Relaxed crystal structures

Y2Cd (P63/mmc), relaxed in r2SCAN:
{"group": "P6_3/mmc", "cell": {"a": 5.293, "c": 6.982}, "sites": [["Y", "2a", 0, 0, 0], ["Y", "2c", "1/3", "2/3", 0.25], ["Cd", "2d", "1/3", "2/3", 0.75]]}

FeCo5 (P4/mmm), relaxed in r2SCAN:
{"group": "P4/mmm", "cell": {"a": 2.81, "c": 8.445}, "sites": [["Fe", "1a", 0, 0, 0], ["Co", "2h", 0.5, 0.5, 0.1678], ["Co", "2g", 0, 0, 0.3366], ["Co", "1d", 0.5, 0.5, 0.5]]}
